Relaxed surfaces of ZrNb7In20 (Amm2)

Miller indices refer to the conventional cell with roughly a = 6.0 Å, b = 14.3 Å, c = 14.3 Å. A slab's termination, or an adsorbate's site, needn't be the most stable one. Unless it was free, the lattice is the bulk crystal's, which may come from another functional.

A (231) slab with H added as an adsorbate (1 H, 80 In, 28 Nb and 4 Zr atoms), relaxed in r2SCAN with the first 59 atoms held:
113
Lattice="11.7562 0 0 -3.0568 20.8787 0 0 0 24.9594" pbc="T T F"
In 7.46 11.699 6.152
In 6.065 6.893 6.536
In 4.547 17.379 6.481
In 0.842 19.951 6.916
In 5.25 1.915 7.027
In 2.393 9.519 6.95
In 3.788 12.355 6.974
In 8.366 8.798 7.073
In 1.582 6.377 7.22
In 0.107 16.827 7.211
In 6.879 19.267 7.152
Nb 5.372 9.754 7.259
Nb 3.771 20.173 7.276
In 5.798 14.817 7.415
In 7.237 4.374 7.534
Nb -0.476 8.525 7.611
In -1.443 11.235 7.57
Nb -1.994 18.964 7.589
In 0.132 0.765 7.687
In 1.538 3.483 7.757
Nb 4.165 4.689 7.784
In -0.03 13.935 7.774
Nb 2.646 15.131 7.782
Zr 10.205 3.36 8.016
Nb 8.673 13.694 8.051
In 8.263 16.581 8.404
In 7.951 1.586 8.494
In 9.678 6.226 8.508
In 4.223 7.498 8.677
In 6.305 12.078 8.742
In 2.706 17.93 8.691
Nb 4.08 10.344 9.535
Nb 2.546 20.776 9.534
In 3.874 2.457 9.62
In 1.074 10.057 9.566
In 2.344 12.897 9.622
In -0.456 20.496 9.568
In 6.954 9.24 9.775
In 5.424 19.68 9.777
Nb 9.97 8.97 9.892
Nb 8.436 19.41 9.889
In 0.528 7.112 9.982
In -1.001 17.552 9.985
Nb 2.861 5.271 10.082
Nb 1.332 15.716 10.08
In 5.858 5.001 10.173
In 4.319 15.445 10.191
In 8.962 11.761 10.349
In 10.48 1.326 10.367
Nb 8.739 3.889 10.434
In 0.013 4.175 10.432
Zr 7.222 14.342 10.437
In -1.502 14.609 10.41
In 6.408 2.196 11.215
In 8.222 6.8 11.156
In 4.863 12.643 11.244
In 6.68 17.245 11.178
In 3.072 8.099 11.285
In 1.543 18.538 11.287
Nb 3.997 0.587 12.035
Nb 2.467 11.011 12.032
In 1.025 0.23 12.126
In 2.38 3.125 12.119
In -0.494 10.658 12.094
In 0.893 13.597 12.169
Nb 8.394 9.625 12.366
In 5.384 9.898 12.362
Nb 6.869 20.066 12.382
In 3.846 20.332 12.37
In -1.01 7.747 12.513
In -2.537 18.188 12.502
Nb 1.296 5.872 12.609
Nb -0.193 16.368 12.566
In 4.309 5.667 12.787
In 2.834 16.084 12.766
In 8.942 1.972 12.852
Zr 7.239 4.563 12.864
In 10.271 4.78 12.895
In 7.425 12.428 12.862
Nb 5.67 15.006 12.881
In 8.746 15.235 12.931
In 4.995 2.8 13.712
In 6.993 7.427 13.782
In 5.546 17.84 13.784
In 1.519 8.701 14.05
In 3.388 13.264 14
In 0.014 19.194 14.014
Nb 1.136 11.584 14.276
Nb 2.652 1.193 14.361
In 11.324 0.947 14.712
Nb 7.171 10.21 14.703
In 9.846 11.374 14.701
Nb 5.608 20.645 14.717
In -0.471 14.111 14.828
In 1.117 3.633 14.862
Nb -0.055 6.3 14.918
Nb -1.512 16.798 14.875
In 3.943 10.51 14.985
In 5.402 0.134 15.063
Nb 5.876 5.186 15.281
In 9.629 8.476 15.252
In 1.326 16.597 15.34
In 8.123 18.911 15.252
In 2.874 6.158 15.437
Zr 4.454 15.627 15.358
In 7.48 2.53 15.53
In 8.828 5.429 15.507
In 6.107 12.931 15.457
In 7.477 15.763 15.528
H -0.262 4.691 15.9
In 5.131 8.018 15.927
In 3.564 18.518 15.871
In 3.882 3.237 16.318

A (231) slab with H added as an adsorbate (1 H, 80 In, 28 Nb and 4 Zr atoms), relaxed in r2SCAN with the first 59 atoms held:
113
Lattice="11.7562 0 0 -3.0568 20.8787 0 0 0 24.9594" pbc="T T F"
In 3.826 3.186 6.144
In 5.151 8.008 6.54
In 3.571 18.491 6.588
In 8.889 5.334 6.91
In 7.481 15.733 6.907
In 7.482 2.491 6.953
In 6.097 12.91 7.02
In 2.9 6.08 7.085
Zr 4.434 15.605 7.101
Nb 5.845 5.173 7.168
In 9.654 8.438 7.2
In 1.343 16.549 7.156
In 8.121 18.881 7.217
In 5.453 0.101 7.462
In 3.996 10.514 7.522
In 0.993 3.613 7.571
Nb 0.003 6.335 7.606
In -0.478 14.082 7.642
Nb -1.508 16.778 7.583
In 11.356 0.909 7.771
Nb 7.177 10.185 7.764
In 9.865 11.336 7.752
Nb 5.623 20.612 7.763
Nb 2.672 1.156 8.127
Nb 1.168 11.545 8.184
In 1.542 8.696 8.432
In 0.017 19.169 8.446
In 3.362 13.277 8.492
In 7.03 7.398 8.649
In 4.973 2.794 8.743
In 5.543 17.814 8.68
Zr 7.225 4.538 9.526
Nb 5.686 14.964 9.529
In 8.716 15.25 9.53
In 8.966 1.957 9.613
In 10.258 4.805 9.552
In 7.427 12.4 9.596
In 4.322 5.641 9.771
In 2.805 16.076 9.789
Nb 1.335 5.912 9.883
Nb -0.192 16.345 9.88
In -0.998 7.748 9.978
In -2.525 18.186 9.98
Nb 8.439 9.606 10.074
Nb 6.916 20.045 10.07
In 5.428 9.876 10.185
In 3.901 20.315 10.187
In 2.348 3.093 10.34
In 0.821 13.532 10.342
In 1.077 0.253 10.396
Nb 4.083 0.54 10.427
In -0.452 10.693 10.394
Nb 2.549 10.972 10.429
In 6.408 2.196 11.244
In 3.072 8.099 11.174
In 4.863 12.643 11.215
In 1.543 18.538 11.172
In 8.222 6.8 11.303
In 6.68 17.245 11.281
Zr 7.258 14.345 12.024
Nb 8.787 3.878 12.107
In 0.036 4.175 12.122
In 10.471 1.311 12.188
In 8.958 11.734 12.203
In -1.456 14.611 12.16
In 5.867 4.981 12.282
In 4.347 15.418 12.318
Nb 2.9 5.24 12.362
Nb 1.368 15.672 12.374
In 0.55 7.101 12.491
In -0.979 17.538 12.495
Nb 10.002 8.984 12.558
Nb 8.467 19.387 12.563
In 5.439 19.681 12.722
In 3.879 2.412 12.845
In 6.969 9.222 12.758
In 1.051 10.067 12.903
Nb 4.098 10.292 12.864
In 2.359 12.858 12.863
In -0.463 20.495 12.892
Nb 2.58 20.705 12.852
In 6.282 12.079 13.71
In 4.241 7.458 13.771
In 2.728 17.89 13.758
In 7.913 1.58 13.902
In 9.697 6.231 13.911
In 8.271 16.571 14.068
Nb 8.668 13.687 14.444
Zr 10.193 3.339 14.586
In 1.58 3.457 14.717
Nb 4.233 4.633 14.686
Nb 2.669 15.091 14.69
In 0.157 0.742 14.822
In 0.005 13.893 14.753
In 7.262 4.391 14.93
Nb -0.457 8.508 14.859
In -1.44 11.214 14.946
Nb -1.969 18.94 14.874
In 5.821 14.796 15.084
In 1.594 6.341 15.241
Nb 5.364 9.73 15.188
Nb 3.789 20.151 15.159
In 0.129 16.796 15.255
In 6.908 19.249 15.319
In 5.281 1.86 15.426
In 8.399 8.752 15.432
In 2.412 9.482 15.481
In 3.801 12.316 15.513
In 0.873 19.918 15.507
In 6.053 6.903 15.935
H 8.842 3.846 15.994
In 4.55 17.37 15.991
In 7.435 11.668 16.3

A (231) slab with H added as an adsorbate (1 H, 80 In, 28 Nb and 4 Zr atoms), relaxed in r2SCAN with the first 59 atoms held:
113
Lattice="11.7562 0 0 -3.0568 20.8787 0 0 0 24.9594" pbc="T T F"
In 3.826 3.186 6.144
In 5.151 8.008 6.54
In 3.571 18.491 6.588
In 8.889 5.334 6.91
In 7.481 15.733 6.907
In 7.482 2.491 6.953
In 6.097 12.91 7.02
In 2.9 6.08 7.085
Zr 4.434 15.605 7.101
Nb 5.845 5.173 7.168
In 9.654 8.438 7.2
In 1.343 16.549 7.156
In 8.121 18.881 7.217
In 5.453 0.101 7.462
In 3.996 10.514 7.522
In 0.993 3.613 7.571
Nb 0.003 6.335 7.606
In -0.478 14.082 7.642
Nb -1.508 16.778 7.583
In 11.356 0.909 7.771
Nb 7.177 10.185 7.764
In 9.865 11.336 7.752
Nb 5.623 20.612 7.763
Nb 2.672 1.156 8.127
Nb 1.168 11.545 8.184
In 1.542 8.696 8.432
In 0.017 19.169 8.446
In 3.362 13.277 8.492
In 7.03 7.398 8.649
In 4.973 2.794 8.743
In 5.543 17.814 8.68
Zr 7.225 4.538 9.526
Nb 5.686 14.964 9.529
In 8.716 15.25 9.53
In 8.966 1.957 9.613
In 10.258 4.805 9.552
In 7.427 12.4 9.596
In 4.322 5.641 9.771
In 2.805 16.076 9.789
Nb 1.335 5.912 9.883
Nb -0.192 16.345 9.88
In -0.998 7.748 9.978
In -2.525 18.186 9.98
Nb 8.439 9.606 10.074
Nb 6.916 20.045 10.07
In 5.428 9.876 10.185
In 3.901 20.315 10.187
In 2.348 3.093 10.34
In 0.821 13.532 10.342
In 1.077 0.253 10.396
Nb 4.083 0.54 10.427
In -0.452 10.693 10.394
Nb 2.549 10.972 10.429
In 6.408 2.196 11.244
In 3.072 8.099 11.174
In 4.863 12.643 11.215
In 1.543 18.538 11.172
In 8.222 6.8 11.303
In 6.68 17.245 11.281
Nb 8.796 3.867 12.034
Zr 7.257 14.346 12.024
In 10.416 1.315 12.123
In 0.038 4.189 12.118
In 8.955 11.727 12.206
In -1.458 14.609 12.155
In 4.345 15.413 12.32
In 5.903 4.971 12.353
Nb 2.897 5.234 12.36
Nb 1.366 15.673 12.369
In 0.545 7.104 12.496
In -0.997 17.532 12.493
Nb 9.996 8.974 12.563
Nb 8.483 19.432 12.581
In 5.446 19.697 12.738
In 3.879 2.415 12.84
In 6.96 9.221 12.753
In 1.047 10.067 12.907
Nb 4.098 10.289 12.864
In 2.359 12.856 12.861
In -0.44 20.48 12.87
Nb 2.58 20.71 12.871
In 6.276 12.082 13.716
In 2.755 17.876 13.74
In 4.236 7.457 13.772
In 9.679 6.217 13.943
In 7.919 1.597 13.992
In 8.277 16.563 14.09
Nb 8.671 13.667 14.436
Zr 10.193 3.353 14.5
In 1.555 3.44 14.73
Nb 4.17 4.637 14.68
In -0.002 13.877 14.74
Nb 2.651 15.088 14.693
In -0.052 0.747 14.805
Nb -0.464 8.507 14.858
Nb -1.932 18.996 14.905
In 7.26 4.363 15.006
In -1.439 11.208 14.953
In 5.818 14.81 15.08
In 1.591 6.343 15.247
Nb 5.363 9.721 15.191
In 0.123 16.78 15.229
Nb 3.775 20.13 15.173
In 6.893 19.153 15.333
In 8.382 8.765 15.419
In 5.236 1.86 15.45
In 2.41 9.487 15.486
In 3.797 12.319 15.514
In 0.917 19.828 15.529
H -1.559 20.618 15.783
In 6.035 6.881 15.961
In 4.536 17.349 16.014
In 7.424 11.675 16.306

A (231) slab with N added as an adsorbate (80 In, 1 N, 28 Nb and 4 Zr atoms), relaxed in r2SCAN with the first 59 atoms held:
113
Lattice="11.7562 0 0 -3.0568 20.8787 0 0 0 24.9594" pbc="T T F"
In 7.46 11.699 6.152
In 6.065 6.893 6.536
In 4.547 17.379 6.481
In 0.842 19.951 6.916
In 5.25 1.915 7.027
In 2.393 9.519 6.95
In 3.788 12.355 6.974
In 8.366 8.798 7.073
In 1.582 6.377 7.22
In 0.107 16.827 7.211
In 6.879 19.267 7.152
Nb 5.372 9.754 7.259
Nb 3.771 20.173 7.276
In 5.798 14.817 7.415
In 7.237 4.374 7.534
Nb -0.476 8.525 7.611
In -1.443 11.235 7.57
Nb -1.994 18.964 7.589
In 0.132 0.765 7.687
In 1.538 3.483 7.757
Nb 4.165 4.689 7.784
In -0.03 13.935 7.774
Nb 2.646 15.131 7.782
Zr 10.205 3.36 8.016
Nb 8.673 13.694 8.051
In 8.263 16.581 8.404
In 7.951 1.586 8.494
In 9.678 6.226 8.508
In 4.223 7.498 8.677
In 6.305 12.078 8.742
In 2.706 17.93 8.691
Nb 4.08 10.344 9.535
Nb 2.546 20.776 9.534
In 3.874 2.457 9.62
In 1.074 10.057 9.566
In 2.344 12.897 9.622
In -0.456 20.496 9.568
In 6.954 9.24 9.775
In 5.424 19.68 9.777
Nb 9.97 8.97 9.892
Nb 8.436 19.41 9.889
In 0.528 7.112 9.982
In -1.001 17.552 9.985
Nb 2.861 5.271 10.082
Nb 1.332 15.716 10.08
In 5.858 5.001 10.173
In 4.319 15.445 10.191
In 8.962 11.761 10.349
In 10.48 1.326 10.367
Nb 8.739 3.889 10.434
In 0.013 4.175 10.432
Zr 7.222 14.342 10.437
In -1.502 14.609 10.41
In 6.408 2.196 11.215
In 8.222 6.8 11.156
In 4.863 12.643 11.244
In 6.68 17.245 11.178
In 3.072 8.099 11.285
In 1.543 18.538 11.287
Nb 3.98 0.584 12.036
Nb 2.47 11.02 12.03
In 1.021 0.215 12.107
In -0.495 10.686 12.085
In 2.368 3.139 12.165
In 0.891 13.6 12.171
Nb 8.384 9.629 12.359
In 5.367 9.906 12.36
Nb 6.873 20.043 12.363
In 3.847 20.324 12.361
Nb 1.321 5.919 12.545
In -1.019 7.778 12.492
In -2.546 18.168 12.496
Nb -0.198 16.361 12.565
In 4.304 5.634 12.748
In 8.973 1.943 12.82
In 2.834 16.087 12.764
In 10.299 4.822 12.867
In 7.421 12.421 12.87
Nb 5.675 14.997 12.886
In 8.752 15.216 12.932
Zr 7.284 4.531 13.014
In 6.866 7.456 13.704
In 5.001 2.732 13.764
In 5.531 17.819 13.774
In 1.521 8.746 13.993
In 3.394 13.27 13.989
In -0.056 19.187 14.012
Nb 2.596 1.195 14.337
Nb 1.148 11.581 14.285
In 11.319 0.934 14.709
Nb 7.148 10.193 14.718
In 9.856 11.323 14.713
Nb 5.648 20.586 14.695
In 0.925 3.662 14.849
Nb 0 6.409 14.827
In -0.458 14.1 14.847
Nb -1.515 16.783 14.872
In 5.323 0.029 15.006
In 3.959 10.521 15.016
In 9.5 8.396 15.195
N 7.528 4.465 15.328
Nb 5.764 5.187 15.335
In 1.328 16.61 15.327
In 8.107 18.889 15.251
In 2.823 6.243 15.381
Zr 4.448 15.622 15.366
In 6.103 12.931 15.464
In 7.482 15.748 15.53
In 7.596 2.233 15.605
In 9.496 5.173 15.877
In 3.591 18.509 15.936
In 5.219 8.032 16.014
In 3.636 3.317 16.235

A (231) slab with N added as an adsorbate (80 In, 1 N, 28 Nb and 4 Zr atoms), relaxed in r2SCAN with the first 59 atoms held:
113
Lattice="11.7562 0 0 -3.0568 20.8787 0 0 0 24.9594" pbc="T T F"
In 3.826 3.186 6.144
In 5.151 8.008 6.54
In 3.571 18.491 6.588
In 8.889 5.334 6.91
In 7.481 15.733 6.907
In 7.482 2.491 6.953
In 6.097 12.91 7.02
In 2.9 6.08 7.085
Zr 4.434 15.605 7.101
Nb 5.845 5.173 7.168
In 9.654 8.438 7.2
In 1.343 16.549 7.156
In 8.121 18.881 7.217
In 5.453 0.101 7.462
In 3.996 10.514 7.522
In 0.993 3.613 7.571
Nb 0.003 6.335 7.606
In -0.478 14.082 7.642
Nb -1.508 16.778 7.583
In 11.356 0.909 7.771
Nb 7.177 10.185 7.764
In 9.865 11.336 7.752
Nb 5.623 20.612 7.763
Nb 2.672 1.156 8.127
Nb 1.168 11.545 8.184
In 1.542 8.696 8.432
In 0.017 19.169 8.446
In 3.362 13.277 8.492
In 7.03 7.398 8.649
In 4.973 2.794 8.743
In 5.543 17.814 8.68
Zr 7.225 4.538 9.526
Nb 5.686 14.964 9.529
In 8.716 15.25 9.53
In 8.966 1.957 9.613
In 10.258 4.805 9.552
In 7.427 12.4 9.596
In 4.322 5.641 9.771
In 2.805 16.076 9.789
Nb 1.335 5.912 9.883
Nb -0.192 16.345 9.88
In -0.998 7.748 9.978
In -2.525 18.186 9.98
Nb 8.439 9.606 10.074
Nb 6.916 20.045 10.07
In 5.428 9.876 10.185
In 3.901 20.315 10.187
In 2.348 3.093 10.34
In 0.821 13.532 10.342
In 1.077 0.253 10.396
Nb 4.083 0.54 10.427
In -0.452 10.693 10.394
Nb 2.549 10.972 10.429
In 6.408 2.196 11.244
In 3.072 8.099 11.174
In 4.863 12.643 11.215
In 1.543 18.538 11.172
In 8.222 6.8 11.303
In 6.68 17.245 11.281
Nb 8.796 3.874 12.032
Zr 7.201 14.378 12.042
In 0.038 4.188 12.115
In 10.436 1.3 12.19
In 8.991 11.756 12.182
In -1.487 14.582 12.15
In 5.903 4.968 12.345
In 4.295 15.425 12.256
Nb 2.899 5.242 12.353
Nb 1.344 15.668 12.369
In 0.552 7.101 12.493
In -0.996 17.519 12.506
Nb 10.004 8.965 12.551
Nb 8.472 19.4 12.556
In 5.435 19.697 12.741
In 3.87 2.421 12.842
In 6.979 9.242 12.751
In 2.326 12.856 12.845
In 1.063 10.06 12.908
Nb 4.104 10.303 12.865
In -0.458 20.484 12.884
Nb 2.577 20.712 12.858
In 4.275 7.47 13.751
In 6.333 12.06 13.751
In 2.738 17.887 13.767
In 9.69 6.214 13.923
In 7.907 1.614 13.969
In 8.288 16.573 14.091
Zr 10.187 3.357 14.494
In 1.553 3.46 14.737
Nb 4.186 4.66 14.676
Nb 8.668 13.628 14.728
Nb 2.637 15.078 14.689
In 0.132 0.744 14.814
In -0.019 13.938 14.804
Nb -0.467 8.486 14.868
In -1.395 11.153 14.863
In 5.698 14.949 14.911
Nb -1.974 18.968 14.876
In 7.249 4.402 15.011
In 1.621 6.351 15.248
Nb 5.38 9.747 15.224
Nb 3.769 20.162 15.172
In 0.142 16.83 15.262
In 6.916 19.194 15.327
In 5.241 1.882 15.444
In 8.398 8.8 15.393
In 2.429 9.472 15.5
In 3.761 12.344 15.452
In 0.858 19.929 15.514
In 5.922 6.921 16.072
In 4.505 17.447 16.095
N 8.023 13.447 16.382
In 6.956 11.623 16.73

A (231) slab (80 In, 28 Nb and 4 Zr atoms), relaxed in r2SCAN with the first 59 atoms held:
112
Lattice="11.7562 0 0 -3.0568 20.8787 0 0 0 24.9594" pbc="T T F"
In 7.46 11.699 6.152
In 6.065 6.893 6.536
In 4.547 17.379 6.481
In 0.842 19.951 6.916
In 5.25 1.915 7.027
In 2.393 9.519 6.95
In 3.788 12.355 6.974
In 8.366 8.798 7.073
In 1.582 6.377 7.22
In 0.107 16.827 7.211
In 6.879 19.267 7.152
Nb 5.372 9.754 7.259
Nb 3.771 20.173 7.276
In 5.798 14.817 7.415
In 7.237 4.374 7.534
Nb -0.476 8.525 7.611
In -1.443 11.235 7.57
Nb -1.994 18.964 7.589
In 0.132 0.765 7.687
In 1.538 3.483 7.757
Nb 4.165 4.689 7.784
In -0.03 13.935 7.774
Nb 2.646 15.131 7.782
Zr 10.205 3.36 8.016
Nb 8.673 13.694 8.051
In 8.263 16.581 8.404
In 7.951 1.586 8.494
In 9.678 6.226 8.508
In 4.223 7.498 8.677
In 6.305 12.078 8.742
In 2.706 17.93 8.691
Nb 4.08 10.344 9.535
Nb 2.546 20.776 9.534
In 3.874 2.457 9.62
In 1.074 10.057 9.566
In 2.344 12.897 9.622
In -0.456 20.496 9.568
In 6.954 9.24 9.775
In 5.424 19.68 9.777
Nb 9.97 8.97 9.892
Nb 8.436 19.41 9.889
In 0.528 7.112 9.982
In -1.001 17.552 9.985
Nb 2.861 5.271 10.082
Nb 1.332 15.716 10.08
In 5.858 5.001 10.173
In 4.319 15.445 10.191
In 8.962 11.761 10.349
In 10.48 1.326 10.367
Nb 8.739 3.889 10.434
In 0.013 4.175 10.432
Zr 7.222 14.342 10.437
In -1.502 14.609 10.41
In 6.408 2.196 11.215
In 8.222 6.8 11.156
In 4.863 12.643 11.244
In 6.68 17.245 11.178
In 3.072 8.099 11.285
In 1.543 18.538 11.287
Nb 3.991 0.588 12.035
Nb 2.469 11.012 12.032
In 1.022 0.229 12.125
In -0.494 10.661 12.093
In 2.353 3.142 12.185
In 0.889 13.593 12.17
Nb 8.393 9.623 12.369
In 5.384 9.893 12.367
Nb 6.865 20.061 12.381
In 3.844 20.331 12.368
In -1.02 7.745 12.51
In -2.538 18.186 12.502
Nb 1.319 5.911 12.576
Nb -0.194 16.364 12.566
In 4.325 5.673 12.777
In 2.834 16.083 12.764
In 8.943 1.969 12.855
Zr 7.242 4.56 12.865
In 10.295 4.771 12.917
In 7.427 12.427 12.863
Nb 5.672 15.004 12.881
In 8.747 15.232 12.929
In 4.995 2.795 13.709
In 7.035 7.411 13.811
In 5.544 17.833 13.784
In 1.534 8.708 14.03
In 3.388 13.265 13.989
In 0.017 19.184 14.008
Nb 1.143 11.57 14.283
Nb 2.652 1.174 14.351
In 11.32 0.937 14.72
Nb 7.171 10.207 14.702
In 9.846 11.362 14.707
Nb 5.602 20.631 14.713
In -0.481 14.104 14.831
In 0.98 3.629 14.938
Nb -0.009 6.345 14.864
Nb -1.512 16.795 14.876
In 3.949 10.526 15.005
In 5.406 0.128 15.068
Nb 5.875 5.178 15.278
In 9.65 8.462 15.272
In 1.325 16.583 15.339
In 8.12 18.906 15.252
In 2.872 6.11 15.42
Zr 4.452 15.62 15.359
In 7.479 2.516 15.517
In 8.891 5.348 15.52
In 6.106 12.929 15.453
In 7.478 15.755 15.528
In 5.129 8.013 15.904
In 3.563 18.507 15.876
In 3.844 3.22 16.304
